Relaxed structures from a DFT study of the aqueous equilibrium [Co(H2PO4)(H2O)5]⁺ + H2PO4⁻ ⇌ [Co(H2PO4)2(H2O)4] + H2O; ligand, in any protonation state: phosphate

They can include metastable forms and fragments. Learned potentials proposed many of the starting structures.

A dissolved species (1 Co, 12 H, 12 O and 2 P atoms, quartet), relaxed in B3LYP-D4 in a continuum of water:
27
pbc="F F F"
Co 0.398 0.875 -0.574
O -1.167 -0.201 0.364
P -1.866 -1.392 -0.282
O -2.123 -1.268 -1.75
O -3.287 -1.624 0.415
O -1.043 -2.703 0.08
O 1.362 -2.044 1.013
P 1.412 -0.787 1.842
O 1.635 0.498 1.071
O 0.087 -0.636 2.724
O 2.544 -0.993 2.94
O 1.839 2.138 -1.497
O -0.778 1.004 -2.354
O 1.301 -0.852 -1.49
O -0.345 2.647 0.38
H 0.766 -1.313 -2.155
H -0.98 2.448 1.088
H 1.924 3.023 -1.107
H -1.385 0.219 -2.3
H 1.441 -1.495 -0.757
H 1.703 2.284 -2.447
H -1.349 1.784 -2.419
H -3.247 -1.749 1.379
H -0.653 -0.415 2.104
H -0.802 3.275 -0.202
H -0.129 -2.517 0.455
H 2.741 -0.208 3.481

A dissolved species (1 Co, 12 H, 12 O and 2 P atoms, quartet), relaxed in B3LYP-D4 in a continuum of water:
27
pbc="F F F"
Co 0.386 0.898 -0.538
O -1.218 -0.146 0.357
P -1.926 -1.327 -0.298
O -2.162 -1.199 -1.769
O -3.359 -1.536 0.382
O -1.13 -2.651 0.074
O 1.263 -2.048 1.056
P 1.327 -0.791 1.886
O 1.597 0.485 1.118
O -0.012 -0.608 2.74
O 2.431 -1.024 3.007
O 1.868 2.117 -1.463
O -0.843 1.116 -2.277
O 1.276 -0.843 -1.45
O -0.288 2.691 0.425
H 0.737 -1.288 -2.124
H -0.776 2.52 1.247
H 1.897 3.036 -1.152
H -0.362 1.163 -3.118
H 1.389 -1.492 -0.719
H 1.819 2.173 -2.432
H -1.381 0.282 -2.306
H -3.331 -1.676 1.344
H -0.735 -0.368 2.108
H -0.882 3.239 -0.114
H -0.22 -2.483 0.469
H 2.636 -0.242 3.549

A dissolved species (1 Co, 12 H, 12 O and 2 P atoms, quartet), relaxed in B3LYP-D4 in a continuum of water:
27
pbc="F F F"
Co 0.301 0.898 -0.615
O -1.19 -0.321 0.3
P -1.734 -1.595 -0.334
O -2.003 -1.486 -1.805
O -3.047 -2.066 0.455
O -0.765 -2.797 0.018
O 1.504 -1.888 1.074
P 1.389 -0.614 1.872
O 1.514 0.666 1.071
O 0.019 -0.581 2.694
O 2.49 -0.676 3.018
O 1.726 2.23 -1.469
O -0.867 0.899 -2.386
O 1.414 -0.763 -1.448
O -0.732 2.627 0.104
H 0.93 -1.316 -2.081
H -0.265 3.112 0.804
H 2.611 2.174 -1.073
H -1.4 0.06 -2.338
H 1.614 -1.347 -0.68
H 1.491 3.171 -1.445
H -1.504 1.625 -2.468
H -3.851 -1.581 0.205
H -0.711 -0.455 2.036
H -1.6 2.409 0.482
H 0.098 -2.512 0.45
H 2.568 0.129 3.559

A dissolved species (1 Co, 12 H, 12 O and 2 P atoms, quartet), relaxed in B3LYP-D4 in a continuum of water:
27
pbc="F F F"
Co -0.789 -0.799 -0.148
O -1.486 1.061 -0.809
P -0.629 2.287 -0.584
O -0.166 2.496 0.836
O 0.615 2.247 -1.586
O -1.398 3.608 -1.025
O 1.217 -0.098 -0.421
P 2.26 -0.057 0.689
O 2.283 -1.276 1.562
O 3.707 0.208 0.05
O 2.078 1.278 1.518
O -1.079 0.046 1.822
O -2.733 -1.653 0.057
O -0.665 -1.595 -2.113
O 0.05 -2.543 0.746
H 1.089 1.391 -1.421
H -1.825 3.563 -1.898
H 4.121 -0.589 -0.322
H 1.249 1.798 1.276
H -0.793 0.985 1.749
H -0.525 -0.347 2.514
H -3.118 -2.001 -0.763
H -3.398 -1.041 0.413
H -0.618 -2.563 -2.169
H 0.112 -1.271 -2.598
H -0.473 -2.891 1.485
H 0.914 -2.242 1.139

A dissolved species (1 Co, 12 H, 12 O and 2 P atoms, quartet), relaxed in B3LYP-D4 in a continuum of water:
27
pbc="F F F"
Co 0.071 -1.004 -0.577
O 1.077 0.665 0.28
P 1.306 0.835 1.777
O 1.724 -0.418 2.484
O 0.02 1.498 2.419
O 2.368 2.011 2.024
O -1.348 0.255 -1.456
P -1.638 1.57 -0.769
O -1.992 1.472 0.696
O -2.792 2.27 -1.609
O -0.4 2.562 -0.967
O 1.487 -2.214 0.466
O 1.396 -0.938 -2.249
O -1.347 -1.206 1.048
O -0.841 -2.706 -1.476
H -0.769 1.54 1.794
H 3.294 1.735 1.914
H -1.78 -0.324 1.121
H -3.183 3.057 -1.192
H 0.396 2.122 -0.573
H 1.655 -1.723 1.313
H 1.165 -3.094 0.718
H 1.021 -0.503 -3.032
H 2.221 -0.461 -2.063
H -0.96 -1.381 1.921
H -0.387 -3.052 -2.262
H -1.763 -2.569 -1.749

A dissolved species (1 Co, 12 H, 12 O and 2 P atoms, quartet), relaxed in B3LYP-D4 in a continuum of water:
27
pbc="F F F"
Co 0.093 -0.919 -0.567
O 1.073 0.788 0.234
P 1.349 0.987 1.72
O 1.827 -0.244 2.429
O 0.068 1.624 2.399
O 2.383 2.196 1.915
O -1.4 0.284 -1.393
P -1.705 1.603 -0.711
O -0.511 2.626 -0.963
O -2.018 1.476 0.762
O -2.853 2.389 -1.487
O 1.578 -2.08 0.446
O 1.344 -0.771 -2.282
O -1.253 -1.149 1.117
O -0.805 -2.665 -1.402
H -0.749 1.622 1.812
H 3.312 1.945 1.774
H 0.317 2.198 -0.626
H -1.706 -0.276 1.188
H -3.752 2.061 -1.315
H 1.758 -1.57 1.28
H 1.283 -2.961 0.724
H 2.268 -1.032 -2.136
H 1.056 -1.266 -3.066
H -0.826 -1.294 1.976
H -0.386 -3.009 -2.207
H -1.745 -2.564 -1.622

A dissolved species with 12 outer waters (1 Co, 36 H, 24 O and 2 P atoms, quartet), relaxed in B3LYP-D4 in a continuum of water:
63
pbc="F F F"
Co 0.291 0.231 -1.07
O -1.083 -1.148 -0.127
P -1.717 -2.369 -0.8
O -2.303 -2.107 -2.162
O -2.868 -2.92 0.124
O -0.619 -3.51 -0.883
O 1.732 -2.762 0.088
P 1.752 -1.587 1.031
O 1.741 -0.226 0.346
O 0.456 -1.648 1.986
O 2.953 -1.693 2.026
O 1.489 1.717 -2.08
O -1.261 0.578 -2.482
O 1.23 -1.22 -2.314
O -0.438 1.776 0.271
H 0.668 -1.641 -3.017
H -0.381 1.479 1.222
H 1.512 2.549 -1.553
H -0.889 0.864 -3.352
H 1.532 -1.941 -1.728
H 2.441 1.431 -2.117
H -1.728 -0.269 -2.625
H -2.73 -2.796 1.125
H -0.337 -1.532 1.396
H -1.392 1.903 0.115
H 0.278 -3.265 -0.493
H 3.204 -0.822 2.525
O 4.14 1.158 -1.899
H 4.093 1.378 -0.938
H 4.354 0.212 -1.927
O -2.604 -2.544 2.677
H -1.692 -2.712 2.96
H -2.754 -1.579 2.843
O -3.165 0.678 0.31
H -3.81 0.381 -0.37
H -2.42 0.049 0.19
O -0.354 0.918 2.839
H 0.022 0.028 2.677
H -1.306 0.741 3.023
O 3.463 1.784 0.737
H 2.811 1.048 0.611
H 2.93 2.589 0.579
O -0.423 -2.362 -4.13
H -0.636 -1.748 -4.85
H -1.195 -2.316 -3.515
O -4.561 -0.46 -1.848
H -3.83 -1.097 -2.02
H -5.327 -1.012 -1.629
O 0.244 1.509 -4.535
H 0.814 1.747 -3.768
H -0.011 2.352 -4.939
O -3.009 0.156 2.951
H -3.714 0.489 3.526
H -3.26 0.403 2.023
O 1.494 3.665 -0.129
H 1.268 4.607 -0.163
H 0.675 3.19 0.141
O 3.629 0.485 3.195
H 3.669 1.105 2.431
H 2.904 0.839 3.771
O 1.569 1.46 4.727
H 1.662 2.412 4.884
H 0.8 1.372 4.114
